Relaxed structures: P63/mmc RhTe(10-10) on P-4m2 AlGaAs2(100) [zincblende (110)]

3 cells of RhTe(10-10) on 3 of AlGaAs2(100), with [1-21-3] along [011]; the film is strained by +0.1% and −0.7% in the plane and +0.5% along its normal. The learned potential PET-MAD placed the film on the substrate, for up to three pairs of terminations. DFT then relaxed up to 6 Å on each side of the interface, with the rest of the substrate held and the rest of the film rigid, and the same atoms of each slab alone.

The interface (18 Al, 36 As, 18 Ga, 24 Rh and 24 Te atoms), relaxed in r2SCAN+rVV10:
120
Lattice="3.9959 5.6719 0 -7.9918 5.6719 0 0 0 50.4" pbc="T T F"
As -2.001 4.082 6.93
As 1.995 4.082 6.93
As -2.001 9.754 6.93
Ga -3.999 5.254 7.622
Ga -0.003 5.254 7.622
Ga -3.999 10.925 7.622
Al -1.998 2.846 9.061
Al 1.998 2.847 9.061
Al -1.998 8.518 9.061
As -0.002 1.431 9.179
As -3.998 7.103 9.179
As -0.002 7.103 9.179
As -1.995 4.216 11.133
As 2.001 4.216 11.133
As -1.995 9.888 11.133
Ga -3.992 5.654 11.177
Ga 0.003 5.654 11.177
Ga -3.992 11.325 11.177
As 0 1.421 13.155
Al -1.998 2.836 13.155
Al 1.998 2.836 13.155
As -3.996 7.093 13.155
As 0 7.093 13.155
Al -1.998 8.508 13.155
Ga 0 0 15.153
As -1.998 4.251 15.153
As 1.998 4.251 15.153
Ga -3.996 5.672 15.153
Ga 0 5.672 15.153
As -1.998 9.923 15.153
As 0 1.421 17.151
Al -1.998 2.836 17.151
Al 1.998 2.836 17.151
As -3.996 7.093 17.151
As 0 7.093 17.151
Al -1.998 8.508 17.151
Ga 0 0 19.149
As -1.998 4.251 19.149
As 1.998 4.251 19.149
Ga -3.996 5.672 19.149
Ga 0 5.672 19.149
As -1.998 9.923 19.149
As 0 1.421 21.147
Al -1.998 2.836 21.147
Al 1.998 2.836 21.147
As -3.996 7.093 21.147
As 0 7.093 21.147
Al -1.998 8.508 21.147
Ga 0 0 23.145
As -1.998 4.251 23.145
As 1.998 4.251 23.145
Ga -3.996 5.672 23.145
Ga 0 5.672 23.145
As -1.998 9.923 23.145
As 0.012 1.472 25.081
Al -2.008 2.842 25.108
Al -1.999 8.44 25.074
Al 2.021 2.893 25.228
As -4.031 7.073 25.175
As 0.028 7.057 25.201
As -1.987 4.365 26.999
Ga 3.954 5.669 27.002
As -2.072 9.901 26.995
Ga -4.07 5.613 27.181
Ga 0.096 5.68 27.289
As 2.062 4.216 27.362
Al -2.142 8.133 28.615
As 0.198 1.769 28.664
Al -1.986 2.902 28.894
As -4.137 6.778 29.337
As 0.041 7.209 29.277
Al -5.766 8.753 29.715
Te -1.286 4.557 30.861
Te -0.014 0.859 31.065
Te -2.464 8.719 31.095
Rh -3.292 6.186 31.764
Rh -0.55 7.043 31.828
Rh -4.659 9.824 31.871
Rh 0.805 3.216 31.953
Rh -1.921 2.318 32.21
Rh -5.95 5.259 32.3
Te -3.896 3.803 33.097
Te 1.349 5.617 33.109
Te -5.17 7.574 33.131
Te -1.918 6.603 34.172
Te -0.552 2.825 34.353
Te -3.345 10.388 34.392
Rh -2.587 4.217 35.427
Rh 0.06 5.188 35.425
Rh -3.918 7.991 35.429
Rh -1.277 9.013 35.405
Rh 2.705 6.181 35.488
Rh -6.587 7.053 35.497
Te 2.058 3.772 36.601
Te -4.602 5.662 36.601
Te 0.726 7.553 36.601
Te 0.061 0.935 37.758
Te -1.271 4.716 37.758
Te -2.603 8.497 37.758
Rh -1.938 2.351 38.94
Rh 0.722 3.295 38.939
Rh -5.937 5.186 38.939
Rh -3.27 6.132 38.94
Rh -0.61 7.077 38.939
Rh -4.602 9.913 38.94
Te -3.935 3.768 40.032
Te 1.393 5.659 40.032
Te -5.267 7.55 40.032
Te -0.605 2.822 41.294
Te -1.937 6.604 41.294
Te -3.269 10.385 41.294
Rh -2.647 4.224 42.261
Rh 0.106 5.197 42.261
Rh 2.68 6.115 42.261
Rh -6.554 7.088 42.261
Rh -3.979 8.005 42.261
Rh -1.226 8.979 42.261
Te 2.059 3.767 43.505
Te -4.601 5.658 43.505
Te 0.727 7.548 43.505

The strained slab of P63/mmc RhTe(10-10) alone (24 Rh and 24 Te atoms), relaxed in r2SCAN+rVV10:
48
Lattice="3.9959 5.6719 0 -7.9918 5.6719 0 0 0 25.92" pbc="T T F"
Te 0.072 0.965 6.67
Te -1.259 4.747 6.67
Te -2.591 8.528 6.67
Rh -1.89 2.388 7.908
Rh 0.703 3.323 7.909
Rh -5.957 5.213 7.909
Rh -3.222 6.169 7.908
Rh -0.629 7.104 7.909
Rh -4.555 9.95 7.908
Te -3.924 3.801 8.864
Te 1.404 5.692 8.864
Te -5.255 7.582 8.864
Te -0.595 2.857 10.118
Te -1.926 6.638 10.118
Te -3.259 10.419 10.118
Rh -2.59 4.257 11.227
Rh 0.068 5.239 11.227
Rh 2.738 6.148 11.228
Rh -6.592 7.129 11.226
Rh -3.922 8.038 11.227
Rh -1.264 9.02 11.226
Te 2.07 3.803 12.382
Te -4.59 5.694 12.382
Te 0.738 7.585 12.382
Te 0.072 0.966 13.539
Te -1.26 4.747 13.539
Te -2.592 8.529 13.539
Rh -1.926 2.382 14.721
Rh 0.734 3.327 14.719
Rh -5.926 5.218 14.719
Rh -3.258 6.164 14.721
Rh -0.598 7.108 14.719
Rh -4.59 9.945 14.721
Te -3.924 3.8 15.813
Te 1.404 5.691 15.813
Te -5.256 7.581 15.813
Te -0.593 2.854 17.075
Te -1.925 6.635 17.075
Te -3.257 10.416 17.075
Rh -2.636 4.255 18.042
Rh 0.117 5.229 18.042
Rh 2.692 6.146 18.042
Rh -6.542 7.119 18.042
Rh -3.968 8.037 18.042
Rh -1.215 9.01 18.042
Te 2.071 3.799 19.286
Te -4.589 5.689 19.286
Te 0.739 7.58 19.286

The interface (18 Al, 36 As, 18 Ga, 24 Rh and 24 Te atoms), relaxed in r2SCAN+rVV10:
120
Lattice="3.9959 5.6719 0 -7.9918 5.6719 0 0 0 50.4" pbc="T T F"
As -0.009 1.241 6.902
As -4.005 6.913 6.902
As -0.009 6.913 6.902
Al -2.007 2.427 7.559
Al -6.002 8.099 7.559
Al -2.006 8.099 7.559
Ga 0 0.022 9.049
Ga -3.996 5.694 9.049
Ga 0 5.694 9.049
As -5.995 4.26 9.141
As -1.999 4.26 9.141
As 1.997 4.26 9.141
As -0.003 1.405 11.116
Al -2 2.828 11.141
As -3.999 7.076 11.116
As -0.003 7.076 11.116
Al -5.996 8.499 11.141
Al -2 8.499 11.141
Ga 0 0 13.127
As -1.998 4.251 13.127
As 1.998 4.251 13.127
Ga -3.996 5.672 13.127
Ga 0 5.672 13.127
As -1.998 9.923 13.127
As 0 1.421 15.124
Al -1.998 2.836 15.124
Al 1.998 2.836 15.124
As -3.996 7.093 15.124
As 0 7.093 15.124
Al -1.998 8.508 15.124
Ga 0 0 17.122
As -1.998 4.251 17.122
As 1.998 4.251 17.122
Ga -3.996 5.672 17.122
Ga 0 5.672 17.122
As -1.998 9.923 17.122
As 0 1.421 19.12
Al -1.998 2.836 19.12
Al 1.998 2.836 19.12
As -3.996 7.093 19.12
As 0 7.093 19.12
Al -1.998 8.508 19.12
Ga 0 0 21.118
As -1.998 4.251 21.118
As 1.998 4.251 21.118
Ga -3.996 5.672 21.118
Ga 0 5.672 21.118
As -1.998 9.923 21.118
As 0 1.421 23.116
Al -1.998 2.836 23.116
Al 1.998 2.836 23.116
As -3.996 7.093 23.116
As 0 7.093 23.116
Al -1.998 8.508 23.116
Ga -4.007 5.595 25.037
As 2.003 4.289 25.073
Ga -0.015 5.665 25.065
Ga 0.01 0.051 25.193
As -1.977 4.21 25.181
As -2.047 9.896 25.153
As 0.007 7.214 26.942
Al 1.951 2.805 27.001
As -4.073 7.034 26.976
Al -2.081 8.435 27.153
As 0.038 1.373 27.318
Al -1.911 2.842 27.274
Ga -4.164 5.231 28.57
As 2.154 4.575 28.68
Ga -0.036 5.713 28.804
As -1.969 4.313 29.301
As -2.189 9.536 29.337
Ga -7.768 5.907 29.704
Te 0.631 7.325 30.86
Te 1.921 3.651 31.073
Te -4.512 5.831 31.069
Rh -1.36 8.977 31.716
Rh -2.614 4.169 31.827
Rh -6.7 6.937 31.892
Rh 2.734 6.004 31.996
Rh 0.012 5.104 32.229
Rh -4.004 8.044 32.28
Te -0.719 2.73 33.117
Te -1.969 6.579 33.092
Te -3.229 10.352 33.127
Te -3.98 3.708 34.165
Te 1.396 5.608 34.347
Te -5.409 7.486 34.368
Rh -2.01 2.299 35.432
Rh -5.979 5.095 35.42
Rh -3.339 6.11 35.401
Rh -0.653 6.993 35.415
Rh 0.647 3.283 35.471
Rh -4.656 9.833 35.484
Te -0.005 0.873 36.594
Te -1.337 4.654 36.594
Te -2.669 8.436 36.594
Te 1.994 3.708 37.75
Te -4.666 5.599 37.75
Te 0.662 7.489 37.75
Rh -2.673 4.178 38.931
Rh -0.005 5.124 38.932
Rh 2.655 6.069 38.931
Rh -6.665 7.015 38.932
Rh -4.005 7.96 38.931
Rh -1.337 8.905 38.932
Te -0.67 2.761 40.025
Te -2.002 6.542 40.025
Te -3.334 10.323 40.025
Te -4 3.705 41.286
Te 1.328 5.596 41.286
Te -5.332 7.487 41.286
Rh -1.957 2.299 42.253
Rh 0.617 3.216 42.254
Rh -6.043 5.107 42.254
Rh -3.289 6.08 42.253
Rh -0.715 6.997 42.254
Rh -4.621 9.861 42.253
Te -0.004 0.869 43.497
Te -1.336 4.65 43.497
Te -2.668 8.431 43.497
